Relaxed point defects in InSiTe3 (R-3)

Each is one defect in a periodic cell, named by the atoms that it adds and removes. Nearby atoms may have rearranged, and its site needn't be the most stable one. Unless it was free, the lattice is the bulk crystal's, which may come from another functional.

One In vacancy (In9Si10Te30, charge +1), relaxed in r2SCAN+rVV10:
49
Lattice="0 -8.1708 -7.2175 10.6142 -6.1281 0 -3.5381 -10.2136 7.2175" pbc="T T T"
In 7.083 -12.264 -7.159
Si -0.015 -8.218 -6.034
Te 2.253 -12.243 -5.357
Te 9.396 -16.449 -5.324
Te 5.882 -14.345 -5.282
Te 9.373 -12.268 -5.263
Te 5.864 -10.25 -5.314
Te 2.399 -8.194 -5.305
Te 1.365 -10.321 -1.996
Te 1.141 -6.199 -1.993
Te 8.238 -18.382 -1.929
Te 4.772 -16.258 -1.881
Te 1.242 -14.363 -1.893
Te 8.507 -14.222 -1.909
Te 4.66 -12.21 -1.904
Te 8.294 -10.137 -1.895
Te 4.774 -8.173 -1.907
Si 0.029 -12.259 -1.179
Si 7.104 -12.26 -1.201
Si 3.518 -6.12 -1.167
Si 3.563 -18.354 -1.134
In 7.233 -16.234 -0.095
In 7.067 -20.378 0.001
In 0.002 -16.356 0.015
In 3.548 -14.264 0.002
In 7.067 -8.171 0.017
In -0.022 -4.298 -0.043
In 3.436 -10.135 0.087
Si 7.089 -12.249 1.126
Si 3.485 -6.163 1.146
Si 3.557 -18.374 1.181
Si -0.002 -12.226 1.161
Te 1.962 -8.106 1.696
Te 5.891 -14.354 1.843
Te 5.966 -18.36 1.896
Te 2.299 -16.316 1.932
Te -1.214 -14.336 1.893
Te 2.395 -12.257 1.929
Te -1.253 -10.204 1.945
Te 5.821 -10.189 1.901
Te -1.122 -6.231 1.894
Te 4.665 -16.326 5.343
Te -2.287 -12.283 5.278
Te 4.767 -12.275 5.331
Te 1.163 -10.186 5.304
Te 1.23 -14.242 5.363
Te -2.344 -8.137 5.376
Si 7.073 -16.371 6.083
In -0.005 -12.243 7.205

One In vacancy (In9Si10Te30, charge -1, atomic moments summing to 1.2 μB), relaxed in r2SCAN+rVV10:
49
Lattice="0 -8.1708 -7.2175 10.6142 -6.1281 0 -3.5381 -10.2136 7.2175" pbc="T T T"
Si -0.001 -8.221 -6.048
Te 9.428 -16.45 -5.325
Te 5.955 -14.305 -5.33
Te 9.413 -12.253 -5.304
Te 2.326 -12.247 -5.326
Te 5.907 -10.253 -5.333
Te 2.415 -8.184 -5.329
Te 8.21 -18.394 -1.905
Te 4.767 -16.267 -1.878
Te 1.2 -14.335 -1.905
Te 8.393 -14.241 -1.912
Te 4.618 -12.199 -1.885
Te 8.273 -10.172 -1.883
Te 1.131 -10.148 -1.898
Te 4.762 -8.194 -1.915
Te 1.154 -6.206 -1.923
Si 3.565 -18.359 -1.156
Si 7.044 -12.259 -1.18
Si 0.003 -12.234 -1.165
Si 3.542 -6.128 -1.165
In 3.555 -22.475 0.002
In 7.092 -20.406 0.009
In 0.005 -16.345 -0.002
In 7.244 -16.231 -0.047
In 3.538 -14.262 -0.017
In 3.373 -10.111 -0.001
In 7.07 -8.207 0.017
In -0.003 -4.286 0.006
In 3.537 -2.066 0.003
Si 7.062 -12.235 1.142
Si 3.545 -6.154 1.149
Si 3.572 -18.374 1.158
Si -0.018 -12.228 1.161
Te 2.191 -8.137 1.818
Te 5.978 -18.361 1.882
Te 2.332 -16.312 1.902
Te -1.188 -14.349 1.892
Te 5.878 -14.343 1.856
Te 2.388 -12.249 1.891
Te -1.208 -10.177 1.937
Te 5.795 -10.174 1.88
Te -1.155 -6.245 1.867
Te 4.678 -16.357 5.331
Te 1.214 -14.246 5.328
Te -2.32 -12.339 5.326
Te 4.763 -12.281 5.316
Te 1.153 -10.205 5.322
Te -2.352 -8.161 5.346
Si 7.08 -16.389 6.073

One In vacancy (In9Si10Te30, charge -3), relaxed in r2SCAN+rVV10:
49
Lattice="0 -8.1708 -7.2175 10.6142 -6.1281 0 -3.5381 -10.2136 7.2175" pbc="T T T"
Si -0.009 -8.216 -6.059
Te 9.451 -16.455 -5.353
Te 5.948 -14.284 -5.356
Te 2.338 -12.26 -5.339
Te 9.411 -12.24 -5.329
Te 5.907 -10.25 -5.339
Te 2.411 -8.2 -5.338
Te 8.309 -14.233 -1.968
Te 1.155 -6.198 -1.963
Te 8.208 -18.381 -1.872
Te 1.208 -14.359 -1.893
Te 4.597 -12.17 -1.867
Te 8.242 -10.169 -1.878
Te 1.061 -10.131 -1.917
Te 4.757 -8.172 -1.917
Te 4.811 -16.282 -1.85
Si 7.026 -12.265 -1.165
Si 0.022 -12.239 -1.174
Si 3.499 -6.117 -1.195
Si 3.576 -18.351 -1.146
In 7.107 -20.379 0.033
In 0.009 -16.349 -0.007
In 7.354 -16.163 -0.021
In 3.572 -14.256 -0.024
In 3.287 -10.073 -0.036
In 7.053 -8.229 0.045
In -0.008 -4.383 -0.009
In 7.087 -4.11 -0.01
In 3.522 -2.099 -0.004
Si -0.029 -12.248 1.146
Si 3.53 -6.178 1.122
Si 3.586 -18.38 1.166
Si 7.077 -12.199 1.154
Te 5.984 -18.335 1.897
Te 2.343 -16.318 1.899
Te -1.164 -14.381 1.883
Te 5.899 -14.317 1.866
Te 2.381 -12.259 1.873
Te 5.732 -10.179 1.868
Te 2.267 -8.153 1.893
Te -1.185 -6.174 1.933
Te -1.162 -10.209 1.971
Te 4.694 -16.367 5.326
Te 1.234 -14.256 5.327
Te -2.339 -12.361 5.343
Te 4.776 -12.271 5.328
Te 1.162 -10.227 5.337
Te -2.348 -8.157 5.337
Si 7.097 -16.39 6.063

One In vacancy (In9Si10Te30, charge -2, atomic moments summing to 0.6 μB), relaxed in r2SCAN+rVV10:
49
Lattice="0 -8.1708 -7.2175 10.6142 -6.1281 0 -3.5381 -10.2136 7.2175" pbc="T T T"
Si 0 -8.222 -6.057
Te 9.443 -16.46 -5.345
Te 5.968 -14.288 -5.342
Te 2.344 -12.263 -5.316
Te 9.427 -12.244 -5.32
Te 5.916 -10.246 -5.33
Te 2.415 -8.185 -5.33
Te 8.321 -14.252 -1.961
Te 8.204 -18.387 -1.905
Te 4.793 -16.28 -1.869
Te 1.192 -14.333 -1.906
Te 4.61 -12.175 -1.877
Te 8.268 -10.18 -1.866
Te 1.072 -10.099 -1.91
Te 4.762 -8.172 -1.924
Te 1.153 -6.225 -1.897
Si 3.566 -18.355 -1.154
Si 7.036 -12.273 -1.172
Si 0.005 -12.215 -1.182
Si 3.522 -6.117 -1.169
In 7.277 -16.187 -0.05
In 7.105 -20.398 0.004
In 0.005 -16.339 0
In 3.549 -14.257 -0.039
In 3.328 -10.088 -0.043
In 7.056 -8.225 0.029
In -0.006 -4.355 0.031
In 7.095 -4.103 0.001
In 3.531 -2.082 0.012
Si -0.023 -12.224 1.136
Si 7.054 -12.222 1.148
Si 3.553 -6.174 1.147
Si 3.579 -18.368 1.159
Te 5.986 -18.354 1.88
Te 2.34 -16.302 1.896
Te -1.182 -14.347 1.887
Te 5.867 -14.333 1.86
Te 2.381 -12.245 1.868
Te -1.19 -10.174 1.941
Te 5.752 -10.178 1.873
Te 2.304 -8.177 1.9
Te -1.195 -6.236 1.916
Te 4.688 -16.371 5.329
Te 1.227 -14.244 5.336
Te -2.319 -12.358 5.337
Te 4.768 -12.276 5.321
Te 1.153 -10.206 5.331
Te -2.348 -8.168 5.339
Si 7.09 -16.401 6.065

One Si vacancy (In10Si9Te30, charge +2), loosely relaxed in r2SCAN+rVV10:
49
Lattice="0 -8.1708 -7.2175 10.6142 -6.1281 0 -3.5381 -10.2136 7.2175" pbc="T T T"
Te -0.144 -8.417 -5.583
Te 5.924 -14.306 -5.412
Te 2.308 -12.256 -5.384
Te 5.988 -10.314 -5.278
Te 2.618 -8.188 -5.292
Te 9.135 -12.073 -5.249
Te 4.649 -8.287 -1.996
Te 1.123 -6.289 -2.018
Te 8.189 -18.407 -1.911
Te 4.708 -16.304 -1.879
Te 1.227 -14.358 -1.919
Te 8.29 -14.334 -1.893
Te 4.658 -12.269 -1.874
Te 1.142 -10.237 -1.888
Te 8.268 -10.165 -1.801
Si 3.509 -6.18 -1.233
Si 3.534 -18.404 -1.145
Si -0.034 -12.32 -1.146
Si 7.059 -12.278 -1.129
In 0.084 -4.406 -0.16
In 6.762 -8.268 -0.108
In 7.074 -16.352 -0.02
In 0.038 -16.313 -0.045
In 3.54 -14.33 0.029
In 3.47 -10.309 0.033
In 3.604 -2.114 -0.02
In 7.036 -20.36 0.057
In -0.04 -8.277 0.052
Si 3.507 -6.182 1.084
Si 3.559 -18.396 1.173
Si -0.03 -12.305 1.169
Si 7.078 -12.26 1.186
Te 5.951 -18.343 1.932
Te 2.322 -16.349 1.942
Te -1.227 -14.399 1.901
Te 5.909 -14.362 1.909
Te 2.379 -12.325 1.922
Te -1.25 -10.238 1.942
Te 5.88 -10.172 1.943
Te 2.336 -8.255 1.873
Te -1.119 -6.092 1.917
Te 1.133 -14.292 5.227
Te 4.764 -12.291 5.298
Te 1.128 -10.262 5.332
Te 4.679 -16.447 5.428
Te -2.374 -12.317 5.478
Te -2.436 -8.202 5.49
Si 7.031 -16.405 6.275
In 3.453 -14.321 7.043

One Si vacancy (In10Si9Te30, charge -2), loosely relaxed in r2SCAN+rVV10:
49
Lattice="0 -8.1708 -7.2175 10.6142 -6.1281 0 -3.5381 -10.2136 7.2175" pbc="T T T"
Te 9.519 -16.226 -5.577
Te 9.521 -12.415 -5.552
Te 2.194 -8.165 -5.582
Te 5.88 -10.261 -5.395
Te 5.956 -14.309 -5.309
Te 2.306 -12.23 -5.298
Te 8.277 -10.208 -1.981
Te 8.229 -18.399 -1.929
Te 4.723 -16.297 -1.932
Te 1.19 -14.337 -1.899
Te 8.299 -14.348 -1.935
Te 4.662 -12.258 -1.911
Te 1.191 -10.161 -1.891
Te 4.752 -8.172 -1.922
Te 1.139 -6.112 -1.881
Si 3.528 -18.402 -1.231
Si 7.082 -12.268 -1.205
Si -0.001 -12.25 -1.155
Si 3.546 -6.11 -1.129
In 7.08 -16.374 -0.056
In 7.146 -8.139 -0.056
In 0.004 -4.009 -0.054
In 7.082 -20.5 0.01
In -0.066 -16.371 -0.019
In 3.521 -14.322 -0.018
In 3.558 -10.187 -0.022
In -0.003 -8.138 0.009
Si 3.535 -18.398 1.084
Si 7.083 -12.262 1.11
Si 0 -12.247 1.16
Si 3.554 -6.111 1.186
Te 5.941 -18.394 1.836
Te 5.887 -14.349 1.846
Te 5.897 -10.169 1.845
Te 2.317 -16.339 1.87
Te -1.193 -14.31 1.932
Te 2.42 -12.249 1.871
Te -1.22 -10.169 1.889
Te 2.351 -8.213 1.888
Te -1.147 -6.109 1.885
Te 1.203 -14.249 5.346
Te 4.774 -12.286 5.259
Te 1.126 -10.213 5.259
Te 4.885 -16.337 5.522
Te -2.433 -12.099 5.493
Te -2.448 -8.288 5.525
In 3.595 -14.323 7.202
In -0.053 -12.237 7.189
Si -3.534 -10.223 7.191

One Si vacancy (In10Si9Te30, charge -4), loosely relaxed in r2SCAN+rVV10:
49
Lattice="0 -8.1708 -7.2175 10.6142 -6.1281 0 -3.5381 -10.2136 7.2175" pbc="T T T"
Te 9.46 -16.206 -5.504
Te 9.51 -12.39 -5.543
Te 2.211 -8.118 -5.505
Te 5.867 -10.26 -5.424
Te 5.926 -14.344 -5.302
Te 2.299 -12.226 -5.271
Te 4.68 -12.308 -1.955
Te 8.244 -10.216 -1.99
Te 8.23 -18.423 -1.897
Te 4.745 -16.311 -1.933
Te 8.318 -14.358 -1.932
Te 1.171 -14.334 -1.868
Te 1.182 -10.185 -1.916
Te 4.745 -8.163 -1.914
Te 1.145 -6.077 -1.891
Si 3.548 -18.405 -1.245
Si 7.079 -12.283 -1.228
Si -0.002 -12.247 -1.124
Si 3.535 -6.103 -1.117
In 7.16 -8.134 -0.06
In 7.105 -20.552 -0.034
In -0.076 -20.349 -0.019
In -0.076 -16.38 -0.005
In 7.06 -16.391 -0.025
In 3.524 -14.307 0.007
In 3.559 -10.199 -0.038
In 0.021 -8.124 -0.014
In -0.023 -3.958 -0.018
Si 3.54 -18.41 1.068
Si 7.085 -12.264 1.084
Si 0.002 -12.234 1.188
Si 3.533 -6.103 1.196
Te 5.929 -18.44 1.843
Te 5.918 -10.171 1.82
Te 2.329 -16.351 1.865
Te -1.162 -14.306 1.937
Te 5.903 -14.328 1.878
Te 2.401 -12.202 1.918
Te -1.236 -10.157 1.889
Te 2.336 -8.195 1.896
Te -1.146 -6.087 1.852
Te 4.78 -12.28 5.219
Te 1.157 -10.167 5.246
Te 4.86 -16.392 5.446
Te 1.209 -14.257 5.363
Te -2.43 -12.126 5.487
Te -2.381 -8.305 5.453
In 3.615 -14.378 7.17
Si -3.535 -10.213 7.2

One Si vacancy (In10Si9Te30, charge +1, atomic moments summing to 0.6 μB), loosely relaxed in r2SCAN+rVV10:
49
Lattice="0 -8.1708 -7.2175 10.6142 -6.1281 0 -3.5381 -10.2136 7.2175" pbc="T T T"
Te -0.411 -8.547 -5.535
Te 5.917 -14.293 -5.366
Te 2.3 -12.256 -5.37
Te 9.149 -12.121 -5.266
Te 5.895 -10.293 -5.316
Te 2.697 -8.228 -5.299
Te 4.662 -8.256 -1.984
Te 1.148 -6.299 -2.017
Te 8.197 -18.427 -1.905
Te 4.73 -16.325 -1.897
Te 1.194 -14.384 -1.882
Te 8.299 -14.331 -1.885
Te 4.659 -12.268 -1.88
Te 1.161 -10.219 -1.891
Te 8.266 -10.154 -1.849
Si 3.531 -18.415 -1.173
Si 7.067 -12.265 -1.153
Si 3.524 -6.158 -1.196
Si -0.021 -12.305 -1.148
In 0.097 -4.362 -0.185
In 6.83 -8.194 -0.102
In 7.068 -20.442 0.036
In 0.037 -16.387 0.037
In 7.058 -16.387 -0.024
In 3.543 -14.34 0.016
In 3.506 -10.265 0.01
In -0.026 -8.253 0.053
Si 3.53 -18.416 1.144
Si 3.504 -6.177 1.12
Si -0.017 -12.285 1.167
Si 7.088 -12.26 1.162
Te 5.93 -18.427 1.908
Te 2.379 -16.32 1.927
Te -1.212 -14.372 1.91
Te 5.911 -14.352 1.901
Te 2.403 -12.293 1.899
Te -1.261 -10.225 1.929
Te 5.915 -10.16 1.919
Te 2.326 -8.26 1.882
Te -1.117 -6.059 1.895
Te 1.146 -14.267 5.272
Te 4.775 -12.294 5.283
Te 1.137 -10.233 5.283
Te 4.672 -16.41 5.388
Te -2.406 -12.304 5.445
Te -2.417 -8.275 5.529
Si 6.983 -16.44 6.363
In 3.48 -14.284 7.112
In 0.032 -12.256 7.203

One Si vacancy (In10Si9Te30, charge -1, atomic moments summing to 0.6 μB), relaxed in r2SCAN+rVV10:
49
Lattice="0 -8.1708 -7.2175 10.6142 -6.1281 0 -3.5381 -10.2136 7.2175" pbc="T T T"
Te 9.491 -16.181 -5.553
Te 2.178 -8.175 -5.563
Te 9.504 -12.442 -5.536
Te 5.887 -10.273 -5.378
Te 5.943 -14.307 -5.313
Te 2.301 -12.212 -5.299
Te 8.281 -10.196 -1.977
Te 8.224 -18.432 -1.927
Te 4.739 -16.305 -1.932
Te 1.193 -14.346 -1.901
Te 8.31 -14.341 -1.938
Te 4.661 -12.253 -1.921
Te 1.187 -10.159 -1.898
Te 4.741 -8.168 -1.935
Te 1.134 -6.084 -1.897
Si 3.54 -18.408 -1.224
Si 0 -12.258 -1.154
Si 7.079 -12.264 -1.211
Si 3.538 -6.1 -1.138
In 7.081 -16.377 -0.054
In 7.119 -8.134 -0.067
In 7.088 -20.498 -0.004
In -0.039 -16.381 0.008
In 3.531 -14.322 -0.025
In 3.55 -10.19 -0.023
In -0.001 -8.136 -0.001
In -0.008 -4.016 -0.035
Si 3.543 -18.409 1.092
Si 7.078 -12.252 1.104
Si 0.005 -12.246 1.161
Si 3.538 -6.104 1.179
Te 5.894 -14.353 1.849
Te 5.949 -18.423 1.851
Te 2.335 -16.342 1.885
Te -1.196 -14.315 1.925
Te 2.424 -12.257 1.873
Te -1.231 -10.171 1.887
Te 5.886 -10.163 1.853
Te 2.338 -8.209 1.882
Te -1.146 -6.089 1.879
Te 1.196 -14.238 5.331
Te 4.78 -12.298 5.256
Te 1.137 -10.209 5.263
Te 4.904 -16.337 5.517
Te -2.425 -12.074 5.491
Te -2.412 -8.328 5.501
In 3.573 -14.326 7.187
In -0.029 -12.229 7.202
Si -3.533 -10.213 7.195

One Si vacancy (In10Si9Te30, charge -3, atomic moments summing to 0.6 μB), relaxed in r2SCAN+rVV10:
49
Lattice="0 -8.1708 -7.2175 10.6142 -6.1281 0 -3.5381 -10.2136 7.2175" pbc="T T T"
Te 9.487 -16.212 -5.535
Te 9.514 -12.405 -5.548
Te 2.203 -8.143 -5.532
Te 5.874 -10.263 -5.414
Te 5.94 -14.321 -5.307
Te 2.305 -12.228 -5.281
Te 8.26 -10.214 -1.983
Te 8.23 -18.413 -1.91
Te 4.738 -16.304 -1.932
Te 8.306 -14.354 -1.934
Te 1.186 -14.337 -1.877
Te 4.669 -12.284 -1.931
Te 1.189 -10.173 -1.905
Te 4.745 -8.166 -1.921
Te 1.137 -6.091 -1.89
Si 3.538 -18.401 -1.238
Si 7.08 -12.276 -1.215
Si 0.001 -12.249 -1.14
Si 3.536 -6.104 -1.128
In 7.152 -8.135 -0.057
In 7.094 -20.533 -0.019
In -0.071 -16.377 0
In 7.07 -16.384 -0.036
In 3.526 -14.317 -0.003
In 3.557 -10.192 -0.034
In 0.008 -8.129 -0.008
In -0.009 -3.98 -0.028
Si 3.542 -18.407 1.076
Si 7.082 -12.263 1.098
Si 0.001 -12.241 1.173
Si 3.542 -6.107 1.186
Te 5.94 -18.424 1.84
Te 5.901 -10.171 1.83
Te 2.331 -16.346 1.872
Te -1.178 -14.307 1.936
Te 5.894 -14.339 1.867
Te 2.411 -12.226 1.891
Te -1.225 -10.161 1.888
Te 2.343 -8.204 1.888
Te -1.148 -6.097 1.869
Te 4.776 -12.279 5.233
Te 1.14 -10.188 5.254
Te 1.202 -14.249 5.351
Te 4.878 -16.37 5.478
Te -2.433 -12.11 5.492
Te -2.41 -8.301 5.486
Si 7.079 -16.343 7.195
In 3.606 -14.352 7.175
In -0.068 -12.204 7.196

One Te vacancy (In10Si10Te29, charge +2), relaxed in r2SCAN+rVV10:
49
Lattice="0 -8.1708 -7.2175 10.6142 -6.1281 0 -3.5381 -10.2136 7.2175" pbc="T T T"
In 6.966 -12.064 -6.972
Si 9.764 -14.297 -6.495
Te 2.375 -12.123 -5.402
Te 9.404 -16.434 -5.293
Te 5.96 -14.289 -5.294
Te 9.395 -12.164 -5.271
Te 5.647 -10.078 -5.28
Te 1.37 -14.157 -2.046
Te 8.188 -18.374 -1.935
Te 4.713 -16.282 -1.885
Te 8.325 -14.301 -1.873
Te 4.723 -12.273 -1.869
Te 1.172 -10.103 -1.917
Te 4.792 -8.244 -1.869
Te 1.162 -6.134 -1.902
Te 8.248 -10.122 -1.8
Si 3.532 -18.379 -1.166
Si -0.007 -12.209 -1.215
Si 3.56 -6.172 -1.159
Si 7.107 -12.251 -1.083
In 0.235 -16.067 -0.279
In 7.056 -20.389 -0.019
In 7.096 -16.336 -0.025
In 3.476 -10.246 -0.05
In 0.006 -8.183 0.048
In -0.008 -4.143 0.012
In 3.635 -14.257 0.068
In 6.908 -8.402 0.234
Si -0.01 -12.302 1.099
Si 3.514 -18.352 1.151
Si 7.09 -12.295 1.232
Si 3.555 -6.097 1.155
Te -1.184 -14.438 1.784
Te 5.905 -18.395 1.913
Te 2.267 -16.294 1.867
Te 5.933 -14.413 1.943
Te 2.374 -12.24 1.882
Te -1.231 -10.25 1.899
Te 2.379 -8.198 1.899
Te -1.104 -6.138 1.947
Te 5.719 -10.33 2.036
Te 1.391 -14.433 5.236
Te -2.225 -12.391 5.264
Te 1.116 -10.204 5.301
Te -2.238 -8.046 5.295
Te 4.682 -12.353 5.38
Te 4.901 -16.354 5.65
Si -3.14 -10.226 6.04
In 0.184 -12.487 6.917

One Te vacancy (In10Si10Te29, charge -2), loosely relaxed in r2SCAN+rVV10:
49
Lattice="0 -8.1708 -7.2175 10.6142 -6.1281 0 -3.5381 -10.2136 7.2175" pbc="T T T"
In 3.19 -9.757 -6.782
Si 0.428 -8.13 -5.869
Te 9.554 -16.353 -5.379
Te 9.318 -12.304 -5.426
Te 5.938 -14.312 -5.281
Te 5.963 -10.278 -5.274
Te 2.24 -12.351 -5.201
Te 1.271 -14.267 -1.998
Te 8.21 -18.435 -1.918
Te 4.725 -16.282 -1.9
Te 8.327 -14.334 -1.901
Te 4.687 -12.266 -1.89
Te 1.193 -10.154 -1.892
Te 8.295 -10.184 -1.891
Te 4.79 -8.155 -1.886
Te 1.165 -6.178 -1.884
Si 3.498 -18.385 -1.221
Si 7.1 -12.257 -1.16
Si -0.002 -12.247 -1.19
Si 3.557 -6.088 -1.097
In 0.085 -16.259 -0.299
In 7.092 -16.381 -0.057
In 0.122 -4.004 -0.087
In 6.973 -20.508 0.021
In 3.556 -14.336 0.028
In 3.586 -10.2 -0.039
In 7.186 -8.133 0.041
In 0.023 -8.153 0.057
Si 3.501 -18.438 1.098
Si -0.003 -12.347 1.124
Si 7.096 -12.281 1.149
Si 3.535 -6.159 1.215
Te 5.918 -18.357 1.841
Te 2.195 -16.397 1.835
Te -1.196 -14.474 1.804
Te 5.912 -14.383 1.873
Te 2.397 -12.312 1.874
Te -1.215 -10.264 1.88
Te 5.898 -10.199 1.889
Te 2.384 -8.298 1.889
Te -1.124 -6.12 1.892
Te -2.433 -12.262 5.154
Te 4.739 -12.261 5.239
Te 1.142 -10.209 5.197
Te -2.39 -8.162 5.319
Te 4.701 -16.312 5.36
Te 1.024 -14.111 5.487
Si 7.09 -16.387 6.242
In 3.439 -14.282 7.169

One Te vacancy (In10Si10Te29, charge -4), loosely relaxed in r2SCAN+rVV10:
49
Lattice="0 -8.1708 -7.2175 10.6142 -6.1281 0 -3.5381 -10.2136 7.2175" pbc="T T T"
Si 0.399 -8.108 -5.935
Te 9.518 -16.322 -5.397
Te 9.352 -12.28 -5.429
Te 5.937 -14.251 -5.314
Te 5.987 -10.231 -5.327
Te 2.244 -12.288 -5.243
Te 8.262 -18.378 -1.894
Te 4.773 -16.299 -1.918
Te 8.311 -14.326 -1.897
Te 4.649 -12.268 -1.897
Te 1.203 -10.214 -1.872
Te 8.265 -10.196 -1.905
Te 4.752 -8.181 -1.866
Te 1.165 -6.158 -1.91
Te 1.077 -14.476 -1.804
Si 3.519 -18.404 -1.267
Si 7.06 -12.263 -1.172
Si 0.029 -12.316 -1.12
Si 3.562 -6.073 -1.132
In 3.415 -14.407 -0.052
In 0.094 -3.97 -0.081
In 7.164 -20.539 0
In 7.078 -16.374 -0.004
In 3.54 -10.222 0.024
In 0.043 -8.129 0.034
In 7.16 -8.124 0.04
In -0.251 -19.965 0.229
In -0.204 -16.798 0.231
Si 3.56 -18.392 1.052
Si 7.088 -12.278 1.139
Si -0.015 -12.283 1.192
Si 3.536 -6.099 1.177
Te 5.975 -18.41 1.803
Te 5.852 -14.34 1.848
Te 2.419 -12.339 1.864
Te -1.183 -10.152 1.885
Te 5.907 -10.186 1.897
Te 2.389 -8.213 1.903
Te -1.128 -6.064 1.869
Te 2.462 -16.342 1.958
Te -1.201 -14.32 1.978
Te 1.254 -10.275 5.004
Te -2.506 -12.245 5.145
Te -2.451 -8.173 5.201
Te 4.847 -12.253 5.256
Te 4.642 -16.34 5.355
Te 1.049 -14.116 5.415
Si 7.042 -16.329 6.189
In 3.496 -14.212 7.118

One Te vacancy (In10Si10Te29, charge -1, atomic moments summing to 0.6 μB), loosely relaxed in r2SCAN+rVV10:
49
Lattice="0 -8.1708 -7.2175 10.6142 -6.1281 0 -3.5381 -10.2136 7.2175" pbc="T T T"
In 7.062 -12.258 -7.176
In 3.332 -10.069 -7.064
Si 0.464 -8.205 -5.968
Te 9.523 -16.338 -5.388
Te 9.46 -12.336 -5.382
Te 5.941 -14.302 -5.258
Te 5.889 -10.248 -5.27
Te 2.242 -12.279 -5.229
Te 1.278 -14.238 -2
Te 8.201 -18.428 -1.92
Te 4.698 -16.291 -1.893
Te 8.313 -14.338 -1.912
Te 4.678 -12.261 -1.884
Te 8.276 -10.179 -1.909
Te 1.186 -10.13 -1.898
Te 4.77 -8.149 -1.87
Te 1.154 -6.149 -1.874
Si 3.486 -18.385 -1.176
Si 7.092 -12.259 -1.17
Si -0.009 -12.225 -1.196
Si 3.541 -6.089 -1.08
In 0.079 -16.184 -0.27
In 7.078 -16.377 -0.058
In 6.998 -20.499 0.011
In 3.568 -14.314 0.037
In 3.568 -10.192 -0.024
In 0.007 -8.165 0.037
In 7.151 -8.129 0.03
In 0.015 -4.055 -0.041
Si 3.493 -18.406 1.143
Si 0.001 -12.313 1.117
Si 7.078 -12.271 1.142
Si 3.535 -6.128 1.231
Te -1.188 -14.438 1.812
Te 5.914 -18.376 1.855
Te 2.202 -16.355 1.859
Te 5.908 -14.374 1.879
Te 2.396 -12.272 1.877
Te -1.232 -10.25 1.883
Te 5.879 -10.192 1.893
Te 2.359 -8.257 1.903
Te -1.139 -6.14 1.887
Te -2.395 -12.306 5.195
Te 4.705 -16.318 5.348
Te 4.715 -12.269 5.284
Te 1.094 -10.203 5.28
Te -2.38 -8.157 5.3
Te 1.129 -14.179 5.451
Si 7.099 -16.39 6.172

One Te vacancy (In10Si10Te29, charge -3, atomic moments summing to 0.6 μB), relaxed in r2SCAN+rVV10:
49
Lattice="0 -8.1708 -7.2175 10.6142 -6.1281 0 -3.5381 -10.2136 7.2175" pbc="T T T"
Si 0.333 -8.104 -5.888
Te 9.478 -16.338 -5.382
Te 9.302 -12.265 -5.423
Te 5.925 -14.25 -5.318
Te 2.251 -12.24 -5.255
Te 5.968 -10.231 -5.331
Te 8.253 -18.405 -1.882
Te 4.802 -16.286 -1.904
Te 1.119 -14.456 -1.855
Te 8.321 -14.327 -1.905
Te 4.657 -12.253 -1.899
Te 1.198 -10.214 -1.87
Te 8.261 -10.179 -1.904
Te 4.744 -8.157 -1.877
Te 1.145 -6.153 -1.905
Si 3.57 -18.393 -1.25
Si 7.07 -12.26 -1.178
Si 0.03 -12.325 -1.13
Si 3.544 -6.056 -1.138
In 0.071 -3.988 -0.067
In 7.118 -20.518 0.032
In 7.11 -16.369 -0.007
In 3.447 -14.378 -0.049
In 3.544 -10.202 0.013
In 0.036 -8.15 0.029
In 7.135 -8.124 0.035
In -0.11 -16.783 0.057
In -0.227 -19.942 0.263
Si 3.578 -18.404 1.069
Si 7.077 -12.27 1.134
Si -0.004 -12.337 1.183
Si 3.526 -6.077 1.171
Te 5.875 -14.356 1.846
Te 5.979 -18.382 1.851
Te 2.344 -16.382 1.893
Te -1.187 -14.418 1.928
Te 2.424 -12.332 1.868
Te -1.172 -10.208 1.9
Te 5.886 -10.187 1.895
Te 2.376 -8.197 1.892
Te -1.14 -6.103 1.872
Te 1.302 -10.247 5.01
Te -2.43 -12.22 5.224
Te 4.642 -16.34 5.331
Te 4.85 -12.265 5.257
Te -2.409 -8.187 5.279
Te 1.037 -14.091 5.417
Si 7.016 -16.336 6.228
In 3.472 -14.235 7.11

One interstitial In atom (In11Si10Te30, charge +1), relaxed in r2SCAN+rVV10:
51
Lattice="0 -8.1708 -7.2175 10.6142 -6.1281 0 -3.5381 -10.2136 7.2175" pbc="T T T"
Si -0.028 -8.163 -6.109
Te 2.225 -12.292 -5.412
Te 9.362 -12.232 -5.356
Te 5.984 -10.322 -5.449
Te 2.399 -8.044 -5.443
Te 9.514 -16.406 -5.312
Te 5.965 -14.246 -5.301
In 3.544 -10.212 -3.617
Te 8.223 -18.387 -1.885
Te 4.722 -16.268 -1.877
Te 1.28 -14.272 -1.932
Te 8.332 -14.321 -1.875
Te 8.18 -10.147 -1.919
Te 1.12 -6.182 -1.93
Te 4.682 -12.381 -1.786
Te 1.103 -10.106 -1.784
Te 4.857 -8.136 -1.816
Si 3.541 -18.383 -1.204
Si 3.503 -6.109 -1.159
Si 0.001 -12.273 -1.121
Si 7.108 -12.263 -1.121
In 0.02 -16.257 -0.173
In -0.067 -4.086 -0.168
In 7.07 -20.42 0.011
In 7.089 -16.343 -0.021
In 3.54 -10.233 0.107
In 3.526 -14.386 0.158
In 7.149 -8.172 0.153
In -0.034 -8.104 0.16
Si 3.549 -18.367 1.11
Si 3.58 -6.148 1.148
Si 0.002 -12.26 1.193
Si 7.075 -12.259 1.194
Te 5.941 -18.38 1.879
Te 2.269 -16.368 1.92
Te -1.177 -14.378 1.866
Te 5.946 -14.376 1.936
Te 2.362 -8.204 1.934
Te -1.132 -6.031 1.918
Te 2.403 -12.278 1.952
Te -1.247 -10.207 1.956
Te 5.873 -10.181 1.957
Te -2.327 -12.289 5.247
Te 4.676 -16.439 5.284
Te 1.181 -14.267 5.271
Te 4.79 -12.264 5.253
Te 1.141 -10.198 5.251
Te -2.402 -8.095 5.273
Si 7.082 -16.341 6.01
In 3.576 -14.37 7.042
In 0.007 -12.234 7.101
